Relaxed structures from a DFT study of an O vacancy near the interface of amorphous Al2O3 on amorphous InGaZn4O7

They can include metastable forms and reference structures, such as a clean host or a free molecule. Learned potentials proposed many of the starting structures, and made any amorphous part.

A reaction's end (Al52Ga11HIn11O154Zn44, charge +1), relaxed in r2SCAN:
273
Lattice="11 0 0 0 11 0 0 0 25.5228" pbc="T T T"
Al 3.614 1.347 0.058
Zn 3.478 4.393 0.113
Zn 0.524 1.272 0.208
O 5.488 3.971 0.237
O 8.53 7.715 0.165
Zn 5.04 8.691 0.344
Ga 6.68 0.553 0.419
Al 10.747 4.524 0.381
Zn 2.197 7.009 0.423
Zn 10.484 7.915 0.439
O 7.079 9.793 0.541
In 7.425 5.853 0.722
O 3.171 8.862 0.792
O 5.918 7.278 1.408
O 2.934 5.621 1.466
Zn 8.616 2.157 1.599
O 3.95 1.878 1.709
O 10.429 1.513 1.857
O 7.78 3.919 2.035
O 6.864 1.322 2.095
O 0.842 7.603 2.087
In 7.726 8.481 2.104
O 10.85 4.451 2.153
In 5.699 3.177 2.31
Zn 4.427 6.53 2.405
O 8.468 6.532 2.528
Zn 1.319 5.713 2.634
Zn 2.374 8.915 2.652
Zn 10.761 10.846 2.836
O 9.54 9.332 2.945
O 1.689 10.688 2.996
Ga 3.052 0.957 3.068
Zn 0.332 2.751 3.204
O 4.861 4.883 3.324
In 8.918 4.812 3.635
Zn 10.536 7.737 3.607
O 3.777 7.915 3.643
O 6.946 9.589 3.65
O 2.166 2.441 3.812
O 4.401 10.987 3.833
Zn 6.304 0.608 3.855
O 5.534 2.51 4.377
O 1.946 5.475 4.469
Zn 5.269 8.941 4.461
Ga 8.636 10.014 4.599
O 10.185 3.355 4.709
In 3.409 3.856 4.7
O 10.279 0.153 4.793
Zn 5.74 5.747 4.839
O 0.931 8.381 4.9
O 9.96 6.29 4.961
Zn 2.609 7.31 5.114
O 7.569 5.018 5.29
O 7.675 0.439 5.354
Zn 0.967 10.312 5.362
O 6.347 7.386 5.569
Zn 4.305 0.518 5.712
O 8.941 8.616 5.747
In 0.363 4.82 5.755
Zn 9.438 1.573 5.921
Ga 8.121 6.865 5.907
O 4.659 4.655 6.103
O 2.457 0.248 6.196
In 6.466 3.235 6.191
O 5.084 9.763 6.213
O 1.853 3.594 6.65
In 10.728 7.937 6.665
O 3.282 7.741 6.856
Zn 6.66 10.811 6.925
O 5.409 1.465 7.033
Zn 1.56 1.666 7.042
O 8.216 2.465 7.149
Zn 5.387 8.17 7.271
O 0.59 6.154 7.425
O 0.764 9.54 7.428
Zn 2.853 9.608 7.427
O 10.734 1.5 7.577
O 8.795 6.923 7.713
Zn 4.701 5.119 7.99
O 6.264 4.037 8.215
Zn 2.37 6.79 8.231
O 6.782 9.601 8.424
Zn 9.732 2.876 8.54
Ga 1.998 3.849 8.519
O 5.622 6.756 8.54
Zn 4.266 1.198 8.582
Zn 0.068 10.872 8.646
Zn 7.024 2.355 8.799
O 2.591 2.133 8.884
Zn 7.31 5.622 8.872
O 3.877 10.313 8.929
Zn 10.262 5.723 8.959
O 3.134 5.137 9.132
In 8.376 8.515 9.192
O 8.808 4.478 9.331
O 0.416 4.013 9.408
O 9.546 10.159 9.69
O 2.344 7.763 9.832
O 5.72 1.395 9.933
O 8.594 2.051 10.07
Zn 5.715 10.23 10.072
O 10.429 7.175 10.231
O 1.189 10.986 10.252
O 7.543 7.066 10.426
Zn 5.537 7.281 10.399
In 2.865 9.619 10.696
Ga 8.581 0.383 10.823
In 2.168 1.711 10.979
Ga 1.075 7.284 11.042
Ga 8.446 3.687 11.104
Zn 3.478 5.118 11.229
O 4.78 8.843 11.245
O 6.622 3.917 11.327
O 7.213 10.333 11.324
Ga 5.432 2.485 11.38
Zn 0.432 4.405 11.373
Zn 10.812 10.012 11.416
O 3.728 3.197 11.511
Zn 8.991 6.952 11.745
O 3.506 0.325 11.811
O 9.628 4.952 11.825
O 4.952 6.144 11.942
O 1.71 5.79 12.026
O 1.205 8.825 12.04
O 9.786 0.433 12.198
O 0.742 2.671 12.155
O 9.413 8.652 12.644
Zn 6.486 5.31 12.759
O 8.466 2.655 12.868
Zn 4.751 7.847 12.981
Zn 7.758 9.586 13.019
O 5.657 1.628 13.113
Ga 10.197 2 13.134
Al 4.142 0.541 13.412
O 8.017 6.235 13.6
Zn 0.023 8.593 13.687
Zn 9.683 5.284 13.782
O 3.019 7.54 13.861
Zn 4.319 3.279 14.03
Al 2.009 6.084 14.005
Ga 7.124 2.431 14.1
Zn 1.59 2.689 14.139
O 6.352 8.318 14.106
O 2.731 4.442 14.209
O 0.225 6.674 14.21
O 3.216 1.674 14.287
O 6.193 4.08 14.317
O 4.241 9.988 14.324
O 0.224 1.249 14.411
O 10.53 3.722 14.375
O 7.221 10.635 14.598
O 1.249 9.623 14.835
Al 2.871 8.924 14.928
Al 7.593 7.315 14.961
Al 5.797 9.761 15.245
Al 0.38 0.001 15.552
O 7.807 1.893 15.748
O 9.065 7.828 15.836
Al 8.142 0.186 15.964
Al 5.9 4.775 16.04
O 4.365 5.715 15.99
O 1.829 6.024 15.972
Al 0.184 6.716 16.039
O 9.726 10.424 15.957
O 4.591 3.261 16.137
Al 10.754 3.77 16.095
Al 2.97 4.454 16.121
O 1.496 3.269 16.248
O 6.872 6.362 16.24
O 5.327 0.165 16.544
O 10.095 5.416 16.557
O 3.201 8.418 16.579
O 6.37 8.904 16.697
O 7.386 4.143 16.972
Al 9.741 8.968 16.972
O 0.917 0.532 17.062
Al 4.831 1.792 17.08
O 0.339 8.191 17.068
O 9.858 2.848 17.231
Al 3.519 6.515 17.384
Al 1.612 2.007 17.516
Al 7.96 2.527 17.515
Al 8.512 5.403 17.482
O 7.742 0.028 17.716
Al 6.427 7.476 17.797
Al 1.932 8.658 17.811
O 3.283 1.547 17.928
O 3.08 4.745 17.907
Al 6.082 10.258 17.966
O 6.159 2.327 18.193
O 5.028 6.575 18.427
O 7.79 6.625 18.567
O 2.434 7.211 18.625
O 9.475 9.425 18.677
O 2.217 10.032 18.838
O 1.092 2.949 18.922
O 8.781 1.913 19.1
Al 10.188 3.087 19.079
O 9.168 4.589 19.051
O 5.993 8.838 19.083
Al 8.941 0.146 19.234
Al 3.319 0.35 19.235
O 5.079 0.138 19.321
Al 2.514 4.192 19.445
Al 5.735 3.109 19.695
O 6.448 4.702 20.031
O 3.938 3.115 20.083
O 1.156 5.299 20.061
Al 8.181 5.623 20.108
Al 5.192 5.949 20.069
Al 9.992 8.496 20.077
O 0.723 8.403 20.165
O 10.684 0.257 20.251
Al 2.033 6.974 20.33
Al 1.183 10.139 20.412
O 9.337 6.975 20.491
O 3.579 5.592 20.643
Al 5.048 8.665 20.573
O 7.757 10.829 20.562
O 2.446 0.425 20.785
Al 6.103 0.366 20.831
O 10.518 3.047 20.947
O 3.319 8.349 20.996
O 5.906 2.092 21.141
O 5.852 7.169 21.196
Al 0.613 4.348 21.4
Al 10.757 1.428 21.649
O 9.505 9.193 21.654
O 5.329 10.007 21.668
Al 4.231 2.636 21.823
O 2.218 3.746 22.046
O 8.336 5.482 21.998
O 1.84 6.639 22.148
Al 9.02 7.255 22.207
Al 8.399 10.515 22.241
O 0.952 10.066 22.364
O 9.256 1.124 22.516
Al 3.273 5.348 22.505
Al 2.352 0.31 22.576
O 3.959 1.152 22.763
O 4.707 4.085 22.805
Al 2.974 8.07 22.765
O 1.076 1.62 22.924
O 10.814 4.802 22.938
O 6.854 0.391 23.029
O 7.636 7.896 23.027
Al 9.04 4.377 23.109
Al 5.97 7.226 23.079
O 4.213 6.822 23.187
O 10.434 7.483 23.273
Al 10.599 9.307 23.352
Al 5.078 10.602 23.377
Al 7.909 1.815 23.459
O 3.259 9.84 23.495
Al 0.815 6.352 23.665
Al 1.666 3.238 23.771
O 8.958 9.948 23.899
Al 5.911 4.257 24.062
O 2.252 5.08 24.099
O 5.767 8.884 24.089
O 6.543 5.861 24.225
O 1.925 7.849 24.249
Al 7.701 8.886 24.551
O 3.063 2.749 24.757
Al 2.102 9.576 25.007
O 5.04 0.413 25.089
O 0.421 3.12 25.119
O 9.038 4.515 25.09
O 0.278 9.542 25.084
O 7.962 1.73 25.236
H 8.574 3.666 25.262
O 0.238 6.113 25.409
O 2.168 0.33 25.479

A reaction's end (Al52Ga11HIn11O154Zn44, charge +1), relaxed in r2SCAN:
273
Lattice="11 0 0 0 11 0 0 0 25.5228" pbc="T T T"
Al 3.607 1.327 0.01
Zn 0.554 1.317 0.241
O 8.54 7.741 0.15
Zn 3.148 4.238 0.336
O 5.175 4.351 0.309
Al 10.642 4.554 0.35
Zn 5.077 8.667 0.374
Ga 6.645 0.552 0.467
Zn 2.145 7.029 0.522
Zn 10.481 7.901 0.459
O 7.059 9.791 0.53
In 7.543 5.817 0.658
O 3.203 8.861 0.818
Zn 8.57 2.364 1.411
O 5.967 7.235 1.419
O 2.81 5.611 1.579
O 3.9 1.942 1.651
O 10.358 1.576 1.811
O 7.672 4.04 2.031
O 6.818 1.438 2.064
O 10.755 4.47 2.144
O 0.803 7.652 2.102
In 7.704 8.475 2.106
In 5.619 3.282 2.292
Zn 4.407 6.529 2.368
O 8.653 6.625 2.553
Zn 1.186 5.745 2.689
Zn 2.335 8.962 2.671
Zn 10.703 10.917 2.817
O 9.486 9.406 2.932
O 1.642 10.752 2.912
Ga 3.006 1.012 3.03
Zn 0.266 2.78 3.183
O 4.784 4.928 3.374
In 8.882 4.848 3.646
Zn 10.418 7.747 3.573
O 3.744 7.93 3.624
O 6.89 9.626 3.614
O 4.359 0.038 3.786
Zn 6.272 0.674 3.813
O 2.12 2.495 3.769
O 5.489 2.546 4.359
Zn 5.225 8.975 4.435
O 1.864 5.502 4.508
Ga 8.59 10.05 4.577
O 10.138 3.38 4.711
In 3.338 3.898 4.72
O 10.244 0.195 4.785
Zn 5.674 5.786 4.875
O 0.869 8.407 4.858
O 9.912 6.308 5.042
Zn 2.555 7.34 5.091
O 7.624 0.471 5.329
O 7.512 5.048 5.277
Zn 0.9 10.326 5.373
O 6.314 7.425 5.569
Zn 4.266 0.562 5.667
O 8.898 8.652 5.733
In 0.305 4.823 5.796
Zn 9.402 1.599 5.911
Ga 8.085 6.895 5.91
O 4.614 4.663 6.128
O 2.419 0.265 6.164
In 6.426 3.255 6.179
O 5.017 9.791 6.191
In 10.693 7.939 6.635
O 1.818 3.596 6.655
O 3.247 7.749 6.837
Zn 6.609 10.832 6.893
O 5.367 1.487 7.01
Zn 1.531 1.666 7.046
O 8.187 2.486 7.14
Zn 5.351 8.195 7.258
O 0.74 9.54 7.407
Zn 2.849 9.63 7.385
O 0.562 6.172 7.451
O 10.705 1.498 7.581
O 8.754 6.952 7.718
Zn 4.689 5.138 8.006
O 6.256 4.057 8.215
Zn 2.346 6.806 8.226
O 6.741 9.632 8.401
Zn 9.719 2.881 8.539
Ga 1.989 3.851 8.523
O 5.612 6.782 8.532
Zn 4.252 1.199 8.57
Zn 0.057 10.863 8.643
Zn 7.014 2.372 8.792
O 2.575 2.131 8.88
Zn 7.312 5.639 8.856
O 3.854 10.316 8.915
Zn 10.261 5.731 8.98
O 3.118 5.142 9.137
In 8.324 8.541 9.175
O 8.804 4.485 9.332
O 0.409 4.006 9.417
O 9.534 10.15 9.686
O 2.365 7.745 9.849
O 5.713 1.398 9.921
O 8.584 2.052 10.069
Zn 5.702 10.245 10.071
O 10.452 7.158 10.264
O 1.176 10.974 10.251
O 7.543 7.077 10.423
Zn 5.531 7.283 10.396
In 2.859 9.616 10.686
Ga 8.584 0.383 10.82
In 2.163 1.7 10.972
Ga 8.447 3.685 11.105
Ga 1.099 7.268 11.063
Zn 3.486 5.111 11.225
O 4.781 8.849 11.242
O 6.625 3.907 11.339
O 7.216 10.324 11.314
Ga 5.43 2.479 11.377
Zn 0.437 4.4 11.379
Zn 10.8 9.98 11.413
O 3.727 3.189 11.506
Zn 8.999 6.949 11.735
O 3.508 0.32 11.804
O 9.632 4.942 11.831
O 4.961 6.139 11.94
O 1.726 5.771 12.048
O 1.215 8.817 12.05
O 9.791 0.422 12.192
O 0.749 2.663 12.161
O 9.426 8.643 12.653
Zn 6.493 5.305 12.764
O 8.48 2.646 12.875
Zn 4.761 7.845 12.973
Zn 7.763 9.571 13.009
O 5.664 1.619 13.111
Ga 10.209 1.983 13.131
Al 4.147 0.529 13.405
O 8.029 6.224 13.605
Zn 0.038 8.572 13.697
Zn 9.697 5.278 13.787
O 3.04 7.522 13.871
Zn 4.336 3.258 14.042
Al 2.036 6.064 14.017
Ga 7.136 2.416 14.099
Zn 1.602 2.684 14.137
O 6.363 8.302 14.105
O 2.753 4.423 14.23
O 0.257 6.657 14.239
O 3.223 1.658 14.289
O 6.209 4.066 14.324
O 4.257 9.978 14.319
O 0.231 1.248 14.42
O 10.553 3.724 14.387
O 7.235 10.616 14.597
O 1.268 9.614 14.833
Al 2.889 8.914 14.927
Al 7.604 7.303 14.966
Al 5.81 9.742 15.245
Al 0.409 10.993 15.551
O 7.82 1.871 15.751
O 9.076 7.818 15.837
Al 8.165 0.164 15.957
Al 5.927 4.754 16.047
O 4.389 5.682 16.015
O 1.869 6 16.006
O 9.756 10.414 15.954
O 4.615 3.233 16.145
Al 10.779 3.756 16.107
Al 2.995 4.419 16.145
Al 0.228 6.689 16.064
O 6.89 6.346 16.249
O 1.517 3.246 16.264
O 5.344 0.144 16.553
O 10.127 5.403 16.59
O 3.23 8.413 16.574
O 6.379 8.877 16.696
O 7.414 4.126 16.978
Al 9.775 8.952 16.955
O 0.96 0.505 17.065
Al 4.858 1.771 17.093
O 0.375 8.175 17.074
O 9.877 2.828 17.235
Al 3.538 6.475 17.402
Al 1.642 1.985 17.532
Al 7.981 2.506 17.512
Al 8.54 5.378 17.509
O 7.769 10.984 17.707
Al 6.447 7.445 17.797
Al 1.977 8.653 17.811
O 3.103 4.702 17.943
O 3.316 1.54 17.954
Al 6.106 10.231 17.963
O 6.187 2.31 18.203
O 5.054 6.542 18.443
O 7.804 6.596 18.592
O 2.479 7.208 18.633
O 9.516 9.391 18.663
O 1.112 2.921 18.939
O 2.283 10.012 18.857
O 8.796 1.867 19.088
Al 10.2 3.045 19.08
O 9.179 4.551 19.073
O 6.01 8.811 19.079
Al 8.975 0.103 19.216
O 5.128 0.127 19.335
Al 3.367 0.346 19.26
Al 2.527 4.153 19.493
Al 5.781 3.074 19.718
Al 10.061 8.451 20.038
O 6.476 4.675 20.069
O 1.147 5.31 20.054
Al 8.213 5.598 20.14
Al 5.209 5.908 20.078
O 10.732 0.229 20.22
O 3.992 3.065 20.153
O 0.786 8.386 20.163
Al 2.054 6.956 20.33
Al 1.225 10.125 20.419
O 9.417 6.93 20.472
O 7.797 10.745 20.542
O 3.579 5.547 20.619
Al 5.068 8.642 20.56
Al 6.163 0.318 20.845
O 2.49 0.4 20.805
O 10.503 3.011 20.929
O 3.383 8.267 21.055
O 6.007 2.055 21.171
O 5.853 7.146 21.208
Al 0.521 4.364 21.368
Al 10.791 1.4 21.619
O 9.596 9.142 21.625
O 5.342 9.973 21.66
Al 4.381 2.58 21.88
O 2.105 3.754 21.99
O 8.359 5.545 22.045
O 1.894 6.619 22.165
Al 9.092 7.291 22.179
Al 8.443 10.391 22.203
Al 3.171 5.229 22.416
O 0.991 10.052 22.367
O 9.309 1.011 22.47
Al 2.374 0.291 22.593
O 4.004 1.11 22.788
O 4.628 4.076 22.82
Al 3.052 7.979 22.818
O 1.086 1.598 22.909
O 10.813 4.827 22.941
O 7.694 8.032 22.935
O 6.894 0.291 23.001
Al 6.087 7.268 23.032
H 8.109 3.212 23.051
Al 9.052 4.597 23.318
O 4.32 6.593 23.306
O 10.484 7.47 23.283
Al 10.666 9.291 23.373
Al 5.092 10.549 23.379
Al 8.021 1.6 23.483
O 3.301 9.784 23.499
Al 1.616 3.228 23.73
Al 0.859 6.328 23.698
O 9.027 9.944 23.901
O 2.249 5.031 24.082
O 5.77 8.832 24.08
Al 5.189 5.006 24.204
O 6.638 5.942 24.18
O 2.02 7.789 24.281
Al 7.739 8.914 24.552
O 3.006 2.718 24.728
Al 2.144 9.543 25.015
O 5.036 0.379 25.088
O 0.4 3.148 25.113
O 9.033 4.66 25.094
O 0.334 9.476 25.083
O 7.907 1.671 25.201
O 2.162 0.312 25.432
O 0.305 6.121 25.442

A reaction's end (Al52Ga11HIn11O154Zn44, charge +1), relaxed in r2SCAN:
273
Lattice="11 0 0 0 11 0 0 0 25.5228" pbc="T T T"
Al 3.615 1.359 0.066
Zn 3.526 4.405 0.094
O 8.566 7.77 0.143
O 5.495 3.956 0.215
Zn 0.558 1.345 0.256
Al 10.68 4.579 0.367
Zn 2.214 7.006 0.417
Zn 5.069 8.639 0.374
Ga 6.647 0.529 0.495
Zn 10.51 7.915 0.474
O 7.042 9.77 0.566
In 7.557 5.819 0.672
O 3.192 8.864 0.787
Zn 8.608 2.319 1.421
O 5.995 7.219 1.407
O 2.968 5.626 1.46
O 3.948 1.886 1.714
O 10.403 1.566 1.842
O 6.874 1.379 2.103
O 7.754 3.99 2.066
O 0.864 7.619 2.089
In 7.743 8.463 2.115
O 10.844 4.481 2.15
In 5.696 3.211 2.309
Zn 4.461 6.532 2.396
O 8.656 6.589 2.518
Zn 1.338 5.711 2.613
Zn 2.366 8.925 2.654
Zn 10.731 10.902 2.824
O 9.541 9.366 2.945
O 1.674 10.705 2.996
Ga 3.045 0.969 3.073
Zn 0.323 2.782 3.188
O 4.856 4.894 3.342
In 8.937 4.835 3.644
Zn 10.502 7.718 3.564
O 3.791 7.923 3.625
O 6.945 9.594 3.641
Zn 6.314 0.631 3.845
O 2.157 2.454 3.81
O 4.405 10.996 3.824
O 5.505 2.519 4.388
O 1.945 5.481 4.464
Zn 5.264 8.966 4.454
Ga 8.64 10.025 4.596
O 10.192 3.374 4.716
In 3.41 3.861 4.7
O 10.28 0.171 4.795
Zn 5.73 5.765 4.854
O 0.928 8.387 4.863
O 9.96 6.31 5.013
Zn 2.609 7.316 5.092
O 7.564 5.037 5.281
Zn 0.981 10.321 5.317
O 7.667 0.445 5.35
O 6.349 7.404 5.572
Zn 4.314 0.547 5.7
In 0.372 4.829 5.762
O 8.932 8.639 5.77
Zn 9.439 1.586 5.915
Ga 8.123 6.877 5.917
O 4.654 4.665 6.112
O 2.461 0.263 6.177
In 6.464 3.25 6.187
O 5.064 9.774 6.214
In 10.743 7.944 6.627
O 1.854 3.596 6.656
O 3.278 7.739 6.842
Zn 6.655 10.81 6.915
O 5.415 1.473 7.042
Zn 1.55 1.667 7.03
O 8.215 2.478 7.141
Zn 5.378 8.172 7.262
O 0.592 6.167 7.435
O 0.777 9.539 7.414
Zn 2.864 9.618 7.399
O 10.731 1.5 7.583
O 8.776 6.916 7.726
Zn 4.701 5.124 7.996
O 6.268 4.043 8.218
Zn 2.371 6.8 8.228
O 6.775 9.611 8.422
Zn 9.725 2.878 8.535
Ga 1.999 3.847 8.523
O 5.617 6.765 8.54
Zn 4.258 1.193 8.577
Zn 0.07 10.86 8.634
Zn 7.013 2.348 8.786
O 2.588 2.131 8.892
Zn 7.316 5.629 8.861
O 3.873 10.309 8.926
Zn 10.264 5.727 8.952
O 3.134 5.136 9.138
In 8.367 8.515 9.176
O 8.811 4.478 9.335
O 0.418 4.012 9.414
O 9.546 10.149 9.689
O 2.36 7.748 9.846
O 5.711 1.393 9.934
O 8.584 2.045 10.062
Zn 5.714 10.231 10.07
O 10.438 7.16 10.245
O 1.185 10.977 10.249
O 7.542 7.072 10.427
Zn 5.536 7.284 10.399
In 2.864 9.617 10.69
Ga 8.582 0.379 10.817
In 2.159 1.706 10.978
Ga 1.083 7.273 11.047
Ga 8.439 3.68 11.096
Zn 3.478 5.115 11.22
O 6.616 3.91 11.334
O 4.781 8.847 11.251
O 7.21 10.337 11.328
Ga 5.426 2.479 11.381
Zn 0.428 4.4 11.372
Zn 10.811 9.998 11.408
O 3.723 3.194 11.534
Zn 8.993 6.943 11.738
O 3.488 0.32 11.824
O 9.623 4.937 11.831
O 4.949 6.142 11.942
O 1.711 5.779 12.038
O 1.203 8.815 12.046
O 9.79 0.423 12.192
O 0.741 2.667 12.171
O 9.408 8.637 12.657
Zn 6.479 5.304 12.758
O 8.455 2.634 12.86
Zn 4.747 7.842 12.979
Zn 7.756 9.578 13.013
O 5.644 1.626 13.12
Ga 10.189 1.989 13.134
Al 4.133 0.533 13.421
O 8.011 6.22 13.603
Zn 0.024 8.57 13.685
Zn 9.676 5.268 13.78
O 3.018 7.528 13.869
Zn 4.31 3.27 14.023
Al 2.006 6.072 14.004
Ga 7.117 2.429 14.095
Zn 1.585 2.673 14.14
O 6.348 8.303 14.12
O 2.722 4.429 14.222
O 0.221 6.649 14.222
O 3.212 1.659 14.314
O 6.188 4.076 14.324
O 4.241 9.978 14.332
O 0.21 1.237 14.42
O 10.489 3.696 14.392
O 7.217 10.627 14.595
O 1.244 9.604 14.844
Al 2.871 8.913 14.932
Al 7.594 7.295 14.963
Al 5.802 9.743 15.246
Al 0.374 10.982 15.551
O 7.795 1.892 15.748
O 9.075 7.793 15.836
Al 8.14 0.187 15.953
Al 5.897 4.763 16.047
O 4.365 5.705 15.999
O 1.832 6.02 15.987
Al 0.177 6.69 16.05
O 9.716 10.407 15.96
O 4.588 3.253 16.142
Al 10.723 3.733 16.108
Al 2.961 4.446 16.123
O 1.474 3.258 16.248
O 6.873 6.351 16.253
O 5.326 0.153 16.553
O 10.095 5.384 16.587
O 3.206 8.414 16.585
O 6.407 8.909 16.708
O 7.378 4.126 17.001
Al 9.739 8.945 16.962
O 0.908 0.513 17.064
Al 4.821 1.782 17.075
O 0.335 8.172 17.079
O 9.834 2.803 17.26
Al 3.516 6.503 17.388
Al 1.607 1.992 17.503
Al 7.936 2.495 17.536
Al 8.508 5.382 17.508
O 7.744 0.073 17.72
Al 6.433 7.467 17.803
Al 1.932 8.646 17.81
O 3.273 1.536 17.924
O 3.077 4.732 17.913
Al 6.08 10.258 17.97
O 6.143 2.309 18.205
O 5.028 6.572 18.435
O 7.786 6.606 18.588
O 2.431 7.201 18.628
O 9.447 9.405 18.665
O 2.212 10.019 18.847
O 1.092 2.933 18.909
Al 10.196 3.077 19.089
O 9.171 4.571 19.082
O 5.993 8.839 19.084
Al 8.929 0.124 19.217
Al 3.295 0.354 19.239
O 8.769 1.911 19.185
O 5.051 0.129 19.331
Al 2.502 4.176 19.445
Al 5.721 3.105 19.7
O 3.929 3.106 20.09
O 6.449 4.69 20.051
O 1.151 5.282 20.069
Al 8.179 5.602 20.142
Al 5.194 5.941 20.076
Al 9.981 8.472 20.06
O 10.674 0.237 20.226
O 0.71 8.386 20.166
Al 2.035 6.955 20.333
Al 1.178 10.11 20.406
O 9.333 6.957 20.501
O 7.717 10.819 20.545
O 3.578 5.591 20.646
Al 5.038 8.649 20.567
O 2.392 0.448 20.784
Al 6.053 0.359 20.84
O 10.575 3.009 20.941
O 3.304 8.354 20.99
O 5.914 2.092 21.146
O 5.859 7.166 21.194
H 8.726 1.671 21.45
Al 0.607 4.354 21.426
Al 10.902 1.398 21.598
O 9.488 9.194 21.623
O 5.312 9.982 21.674
Al 4.218 2.66 21.841
O 2.217 3.736 22.059
O 8.356 5.488 22.053
O 1.841 6.64 22.148
Al 9.019 7.269 22.209
Al 8.287 10.403 22.217
O 9.1 1.275 22.274
O 0.905 10.117 22.347
Al 3.292 5.351 22.516
Al 2.354 0.314 22.589
O 3.96 1.149 22.739
O 4.714 4.101 22.807
Al 2.98 8.069 22.763
O 6.823 0.364 22.993
O 1.062 1.617 22.958
O 10.825 4.816 22.96
O 7.635 7.989 22.994
Al 5.979 7.232 23.085
O 4.221 6.838 23.178
Al 9.036 4.553 23.345
O 10.432 7.5 23.269
Al 10.601 9.319 23.367
Al 5.058 10.579 23.393
Al 7.691 1.869 23.539
O 3.239 9.854 23.483
Al 0.831 6.372 23.675
Al 1.661 3.28 23.801
O 8.964 10.033 23.857
Al 5.98 4.225 24.042
O 2.281 5.097 24.096
O 5.758 8.887 24.101
O 6.567 5.866 24.183
O 1.936 7.87 24.237
Al 7.713 8.931 24.569
O 3.057 2.75 24.753
Al 2.102 9.582 25.023
O 5.039 0.426 25.082
O 0.418 3.17 25.129
O 9.059 4.679 25.119
O 0.279 9.542 25.076
O 7.983 1.559 25.227
O 0.317 6.15 25.427
O 2.165 0.34 25.484
